Relaxed structures: I4/mmm Hf3Te2(001) on Pnma TiB(001)

5 cells of Hf3Te2(001) on 4 of TiB(001), with [120] along [1-20]; the film is strained by +4.9% and +4.7% in the plane and −2.9% along its normal. The learned potential PET-MAD placed the film on the substrate, for up to three pairs of terminations. DFT then relaxed up to 6 Å on each side of the interface, with the rest of the substrate held and the rest of the film rigid, and the same atoms of each slab alone.

The interface (48 B, 30 Hf, 20 Te and 48 Ti atoms), relaxed in r2SCAN+rVV10:
146
Lattice="6.0944 6.1006 0 -6.0944 6.1006 0 0 0 43.2" pbc="T T F"
Ti -3.812 4.271 7.018
Ti -0.764 4.271 7.018
Ti 2.283 4.271 7.018
Ti -0.764 10.371 7.018
B -5.334 5.835 7.296
B -2.286 5.835 7.296
B 0.761 5.835 7.296
B 3.808 5.835 7.296
B -3.81 6.303 7.97
B -0.763 6.303 7.97
B 2.284 6.303 7.97
B 5.332 6.303 7.97
Ti 0.761 1.95 8.129
Ti -2.286 8.051 8.129
Ti 0.761 8.051 8.129
Ti 3.808 8.051 8.129
Ti -2.288 4.994 9.345
Ti 0.76 4.994 9.345
Ti 3.807 4.994 9.345
Ti 0.76 11.095 9.345
B -0.763 3.222 9.39
B 2.284 3.222 9.39
B -0.763 9.323 9.39
B 2.284 9.323 9.39
B -2.287 2.857 10.298
B 0.76 2.857 10.298
B -2.287 8.957 10.298
B 0.76 8.957 10.298
Ti -0.762 1.078 10.41
Ti -3.809 7.179 10.41
Ti -0.762 7.179 10.41
Ti 2.285 7.179 10.41
Ti -3.808 4.133 11.575
Ti -0.761 4.133 11.575
Ti 2.286 4.133 11.575
Ti -0.761 10.234 11.575
B -5.332 5.918 11.682
B -2.285 5.918 11.682
B 0.762 5.918 11.682
B 3.81 5.918 11.682
B -3.809 6.285 12.582
B -0.762 6.285 12.582
B 2.285 6.285 12.582
B 5.333 6.285 12.582
Ti 0.762 1.967 12.683
Ti -2.285 8.068 12.683
Ti 0.762 8.068 12.683
Ti 3.809 8.068 12.683
Ti -2.285 5.018 13.846
Ti 0.762 5.018 13.846
Ti 3.809 5.018 13.846
Ti 0.762 11.118 13.846
B -0.762 3.234 13.948
B 2.285 3.234 13.948
B -0.762 9.335 13.948
B 2.285 9.335 13.948
B -2.287 2.872 14.847
B 0.762 2.871 14.846
B -2.287 8.971 14.847
B 0.76 8.971 14.847
Ti -0.762 1.083 14.956
Ti -3.807 7.181 14.965
Ti -0.766 7.185 14.965
Ti 2.282 7.186 14.963
Ti -3.821 4.141 16.142
Ti -0.759 4.139 16.129
Ti 2.284 4.148 16.129
Ti -0.764 10.245 16.134
B -5.333 5.906 16.247
B 3.806 5.908 16.243
B -2.29 5.897 16.259
B 0.759 5.902 16.255
B 5.332 6.294 17.144
Ti 3.803 8.044 17.142
Ti 0.767 1.952 17.163
B -3.811 6.289 17.155
B -0.767 6.282 17.16
B 2.28 6.29 17.151
Ti -2.292 8.044 17.151
Ti 0.75 8.03 17.169
B -0.758 3.229 18.444
B 2.268 3.283 18.435
Ti -2.274 5.045 18.448
Ti 0.748 5.055 18.445
Ti 3.813 5.067 18.414
Ti 0.749 11.171 18.427
B -0.774 9.383 18.506
B 2.277 9.37 18.491
B -2.282 2.85 19.148
B 0.74 8.978 19.145
B 0.753 2.835 19.224
B -2.285 8.982 19.163
Ti -0.727 1.199 19.487
Ti -0.807 7.227 19.518
Ti -3.757 7.415 19.55
Ti 2.299 7.366 19.589
Te -0.918 4.85 21.364
Te -4.658 5.804 21.487
Te 2.944 3.598 21.556
Te 4.006 7.11 21.747
Te 0.45 8.412 21.66
Hf 0.464 2.382 22.581
Hf 1.536 5.909 22.809
Hf -2.063 7.181 22.807
Hf -3.252 3.561 22.873
Hf -0.858 10.794 22.998
Hf -0.835 4.753 24.429
Hf 2.742 3.474 24.481
Hf -4.531 6.04 24.453
Hf 4.043 7.24 24.53
Hf 0.396 8.366 24.519
Hf 0.368 2.308 26.139
Hf -3.289 3.528 26.139
Hf 1.586 5.968 26.139
Hf -2.07 7.188 26.139
Hf -0.851 10.849 26.139
Te 2.808 3.527 27.426
Te -0.849 4.747 27.426
Te -4.505 5.967 27.426
Te 4.027 7.187 27.426
Te 0.37 8.407 27.426
Te 0.368 2.306 30.438
Te -3.288 3.526 30.438
Te 1.587 5.966 30.438
Te -2.07 7.186 30.438
Te -0.851 10.847 30.438
Hf 2.806 3.53 31.723
Hf -0.85 4.75 31.723
Hf -4.507 5.97 31.723
Hf 4.025 7.191 31.723
Hf 0.369 8.411 31.723
Hf 0.371 2.309 33.355
Hf -3.286 3.529 33.355
Hf 1.59 5.969 33.355
Hf -2.067 7.189 33.355
Hf -0.848 10.85 33.355
Hf 2.807 3.525 34.979
Hf -0.85 4.745 34.979
Hf -4.506 5.965 34.979
Hf 4.026 7.185 34.979
Hf 0.369 8.405 34.979
Te 0.375 2.304 36.27
Te -3.282 3.524 36.27
Te 1.594 5.964 36.27
Te -2.063 7.184 36.27
Te -0.844 10.845 36.27

The strained slab of I4/mmm Hf3Te2(001) alone (30 Hf and 20 Te atoms), relaxed in r2SCAN+rVV10:
50
Lattice="6.0944 6.1006 0 -6.0944 6.1006 0 0 0 28" pbc="T T F"
Te 2.743 3.502 6.616
Te -0.914 4.722 6.616
Te -4.571 5.942 6.616
Te 3.961 7.162 6.616
Te 0.305 8.382 6.616
Hf 0.305 2.282 7.896
Hf -3.352 3.502 7.896
Hf 1.524 5.942 7.896
Hf -2.133 7.162 7.896
Hf -0.914 10.823 7.896
Hf 2.742 3.502 9.549
Hf -0.914 4.722 9.549
Hf -4.571 5.942 9.549
Hf 3.961 7.162 9.549
Hf 0.305 8.383 9.549
Hf 0.305 2.282 11.207
Hf -3.352 3.502 11.207
Hf 1.523 5.942 11.207
Hf -2.133 7.162 11.207
Hf -0.914 10.823 11.207
Te 2.745 3.501 12.494
Te -0.912 4.721 12.494
Te -4.569 5.941 12.494
Te 3.964 7.161 12.494
Te 0.307 8.382 12.494
Te 0.305 2.28 15.507
Te -3.352 3.5 15.507
Te 1.524 5.94 15.507
Te -2.133 7.16 15.507
Te -0.914 10.821 15.507
Hf 2.743 3.504 16.792
Hf -0.913 4.724 16.792
Hf -4.57 5.944 16.792
Hf 3.962 7.165 16.792
Hf 0.305 8.385 16.792
Hf 0.308 2.283 18.423
Hf -3.349 3.503 18.423
Hf 1.527 5.944 18.423
Hf -2.13 7.164 18.423
Hf -0.911 10.824 18.423
Hf 2.744 3.499 20.047
Hf -0.913 4.719 20.047
Hf -4.57 5.939 20.047
Hf 3.963 7.16 20.047
Hf 0.306 8.38 20.047
Te 0.312 2.278 21.338
Te -3.345 3.498 21.338
Te 1.531 5.938 21.338
Te -2.126 7.158 21.338
Te -0.907 10.819 21.338

The interface (48 B, 30 Hf, 20 Te and 48 Ti atoms), relaxed in r2SCAN+rVV10:
146
Lattice="6.0944 6.1006 0 -6.0944 6.1006 0 0 0 43.2" pbc="T T F"
Ti -0.763 1.151 7.023
Ti -3.81 7.251 7.023
Ti -0.763 7.251 7.023
Ti 2.284 7.251 7.023
B -2.287 2.709 7.155
B 0.76 2.709 7.155
B -2.287 8.81 7.155
B 0.76 8.81 7.155
Ti -3.809 4.114 8.012
Ti -0.762 4.114 8.012
Ti 2.285 4.114 8.012
Ti -0.762 10.215 8.012
B -5.334 5.915 8.269
B -2.287 5.915 8.269
B 0.761 5.915 8.269
B 3.808 5.915 8.269
B -3.81 6.251 9.122
B -0.763 6.251 9.122
B 2.284 6.251 9.122
B 5.332 6.251 9.122
Ti 0.76 1.946 9.287
Ti -2.287 8.047 9.287
Ti 0.76 8.047 9.287
Ti 3.808 8.047 9.287
Ti -2.286 4.99 10.393
Ti 0.761 4.99 10.393
Ti 3.808 4.99 10.393
Ti 0.761 11.091 10.393
B -0.763 3.22 10.523
B 2.284 3.22 10.523
B -0.763 9.321 10.523
B 2.284 9.321 10.523
B -2.287 2.865 11.43
B 0.76 2.865 11.43
B -2.287 8.966 11.43
B 0.76 8.966 11.43
Ti -0.762 1.068 11.533
Ti -3.809 7.169 11.533
Ti -0.762 7.169 11.533
Ti 2.285 7.169 11.533
Ti -3.809 4.133 12.678
Ti -0.762 4.133 12.678
Ti 2.285 4.134 12.678
Ti -0.762 10.234 12.678
B -5.333 5.917 12.779
B -2.285 5.917 12.779
B 0.762 5.917 12.779
B 3.809 5.917 12.779
B -3.809 6.285 13.69
B -0.762 6.285 13.69
B 2.285 6.285 13.69
B 5.333 6.285 13.69
Ti 0.762 1.967 13.791
Ti -2.285 8.068 13.791
Ti 0.762 8.068 13.791
Ti 3.809 8.068 13.791
Ti -2.282 5.023 14.948
B -0.762 3.228 15.04
B 2.285 3.237 15.037
Ti 0.765 5.031 14.953
Ti 3.81 5.034 14.951
B -0.761 9.332 15.034
B 2.286 9.331 15.045
Ti 0.759 11.129 14.951
B -2.285 2.874 15.952
B 0.764 2.877 15.951
B -2.286 8.976 15.952
B 0.764 8.974 15.954
Ti -0.757 1.112 16.093
Ti -3.81 7.216 16.076
Ti -0.759 7.21 16.085
Ti 2.286 7.213 16.101
Ti -3.81 4.134 17.209
Ti -0.757 4.155 17.179
Ti 2.293 4.174 17.184
Ti -0.759 10.261 17.166
B -5.331 5.922 17.345
B -2.286 5.916 17.318
B 0.761 5.942 17.365
B 3.81 5.952 17.356
B -3.805 6.264 18.152
B -0.766 6.261 18.187
B 2.279 6.277 18.208
B 5.348 6.262 18.186
Ti -2.292 8.072 18.39
Ti 0.79 1.962 18.498
Ti 0.742 8.076 18.512
Ti 3.817 8.066 18.561
B -0.716 3.386 19.219
B 2.326 3.36 19.242
B -0.833 9.5 19.244
B 2.317 9.51 19.345
Ti -2.331 5.026 19.457
Ti 0.767 4.955 19.516
Ti 3.832 5.107 19.519
Ti 0.716 11.026 19.503
Te 3.981 7.384 21.516
Te 0.173 8.633 21.478
Te -4.506 6.419 21.601
Te 2.676 3.834 21.665
Te -0.939 5.156 21.753
Hf -3.453 3.778 22.647
Hf 0.249 2.603 22.836
Hf -0.91 11.118 22.82
Hf 1.512 6.331 22.891
Hf -2.139 7.555 23.03
Hf 2.685 3.87 24.542
Hf -4.593 6.22 24.504
Hf 3.935 7.513 24.491
Hf 0.353 8.757 24.488
Hf -0.953 5.003 24.557
Hf 0.283 2.613 26.169
Hf -3.374 3.833 26.169
Hf 1.502 6.273 26.169
Hf -2.155 7.494 26.169
Hf -0.936 11.154 26.169
Te 2.723 3.832 27.456
Te -0.933 5.052 27.456
Te -4.59 6.272 27.456
Te 3.942 7.492 27.456
Te 0.286 8.713 27.456
Te 0.284 2.611 30.468
Te -3.373 3.831 30.468
Te 1.503 6.271 30.468
Te -2.154 7.491 30.468
Te -0.935 11.152 30.468
Hf 2.722 3.835 31.753
Hf -0.935 5.055 31.753
Hf -4.591 6.276 31.753
Hf 3.941 7.496 31.753
Hf 0.284 8.716 31.753
Hf 0.287 2.614 33.385
Hf -3.37 3.834 33.385
Hf 1.505 6.274 33.385
Hf -2.151 7.495 33.385
Hf -0.932 11.155 33.385
Hf 2.722 3.83 35.009
Hf -0.934 5.05 35.009
Hf -4.591 6.27 35.009
Hf 3.941 7.491 35.009
Hf 0.285 8.711 35.009
Te 0.291 2.609 36.299
Te -3.366 3.829 36.299
Te 1.51 6.269 36.299
Te -2.147 7.489 36.299
Te -0.928 11.15 36.299

The interface (48 B, 30 Hf, 20 Te and 48 Ti atoms), relaxed in r2SCAN+rVV10:
146
Lattice="6.0944 6.1006 0 -6.0944 6.1006 0 0 0 43.2" pbc="T T F"
Ti -0.767 1.105 6.836
Ti -3.814 7.205 6.836
Ti -0.767 7.205 6.836
Ti 2.28 7.205 6.836
Ti -3.812 4.132 7.844
Ti -0.765 4.132 7.844
Ti 2.283 4.132 7.844
Ti -0.765 10.232 7.844
B -5.337 5.927 7.944
B -2.29 5.927 7.944
B 0.757 5.927 7.944
B 3.805 5.927 7.944
B -3.811 6.251 8.88
B -0.764 6.251 8.88
B 2.283 6.251 8.88
B 5.33 6.251 8.88
Ti 0.761 1.974 8.969
Ti -2.287 8.075 8.969
Ti 0.761 8.075 8.969
Ti 3.808 8.075 8.969
Ti -2.287 4.988 10.103
Ti 0.76 4.988 10.103
Ti 3.807 4.988 10.103
Ti 0.76 11.088 10.103
B -0.763 3.221 10.254
B 2.284 3.221 10.254
B -0.763 9.322 10.254
B 2.284 9.322 10.254
Ti -0.762 1.068 11.244
B -2.288 2.857 11.156
B 0.76 2.857 11.156
Ti -3.81 7.168 11.244
Ti -0.762 7.168 11.244
Ti 2.285 7.168 11.244
B -2.288 8.958 11.156
B 0.76 8.958 11.156
Ti -3.809 4.133 12.395
Ti -0.762 4.133 12.395
Ti 2.285 4.134 12.395
Ti -0.762 10.234 12.395
B -5.333 5.917 12.497
B -2.285 5.917 12.497
B 0.762 5.917 12.497
B 3.809 5.917 12.497
B -3.809 6.285 13.407
B -0.762 6.285 13.407
B 2.285 6.285 13.407
B 5.333 6.285 13.407
Ti 0.762 1.967 13.508
Ti -2.285 8.068 13.508
Ti 0.762 8.068 13.508
Ti 3.809 8.068 13.508
Ti -2.287 5.015 14.668
Ti 0.763 5.018 14.67
Ti 3.809 5.015 14.668
Ti 0.764 11.113 14.668
B -0.762 3.235 14.77
B 2.287 3.234 14.769
B -0.761 9.337 14.778
B 2.285 9.336 14.772
B -2.286 2.868 15.679
B 0.763 2.865 15.678
B -2.284 8.97 15.685
B 0.762 8.97 15.68
Ti -0.761 1.088 15.763
Ti -3.805 7.186 15.767
Ti -0.76 7.196 15.779
Ti 2.281 7.198 15.769
Ti -3.813 4.121 16.949
Ti -0.752 4.125 16.939
Ti 2.28 4.146 16.935
B -2.281 5.899 17.035
B 0.762 5.922 17.047
B 3.81 5.923 17.026
Ti -0.756 10.234 16.957
B -5.329 5.897 17.052
B -3.803 6.249 17.869
B -0.766 6.256 17.882
B 2.285 6.282 17.861
B 5.339 6.267 17.855
Ti 0.762 1.921 18.079
Ti -2.29 8.026 18.065
Ti 3.797 8.065 18.085
Ti 0.757 8.044 18.158
B -0.792 3.264 19.176
B 2.282 3.389 19.154
Ti -2.272 5.08 19.236
B 2.292 9.406 19.243
B -0.751 9.464 19.225
Ti 0.766 5.216 19.302
Ti 3.801 5.281 19.258
Ti 0.801 11.282 19.337
B -2.297 9.3 19.811
B 0.773 3.116 19.851
B -2.276 3.002 20.063
B 0.74 9.234 20.065
Te 5.067 6.331 21.63
Te 1.283 7.481 21.565
Te -3.501 5.329 21.73
Te 0.239 3.967 21.858
Te -2.33 8.655 21.903
Hf -2.31 2.701 22.714
Hf 0.206 9.981 22.822
Hf -1.022 6.331 23.041
Hf 1.341 1.492 23.06
Hf 2.657 5.147 23.065
Hf -3.503 5.094 24.617
Hf 5.076 6.322 24.606
Hf 1.378 7.612 24.572
Hf 0.163 3.88 24.678
Hf -2.203 8.822 24.702
Hf 1.406 1.466 26.291
Hf -2.25 2.686 26.291
Hf 2.625 5.126 26.291
Hf -1.032 6.346 26.291
Hf 0.187 10.006 26.291
Te 0.19 3.905 27.578
Te -3.467 5.125 27.578
Te 5.065 6.345 27.578
Te 1.409 7.565 27.578
Te -2.248 8.785 27.578
Te 1.407 1.463 30.59
Te -2.25 2.684 30.59
Te 2.626 5.124 30.59
Te -1.031 6.344 30.59
Te 0.188 10.004 30.59
Hf 0.188 3.908 31.875
Hf -3.468 5.128 31.875
Hf 5.064 6.348 31.875
Hf 1.407 7.568 31.875
Hf -2.249 8.788 31.875
Hf 1.41 1.467 33.507
Hf -2.247 2.687 33.507
Hf 2.628 5.127 33.507
Hf -1.028 6.347 33.507
Hf 0.191 10.008 33.507
Hf 0.189 3.903 35.131
Hf -3.468 5.123 35.131
Hf 5.064 6.343 35.131
Hf 1.408 7.563 35.131
Hf -2.249 8.783 35.131
Te 1.414 1.461 36.421
Te -2.243 2.682 36.421
Te 2.633 5.122 36.421
Te -1.024 6.342 36.421
Te 0.195 10.002 36.421
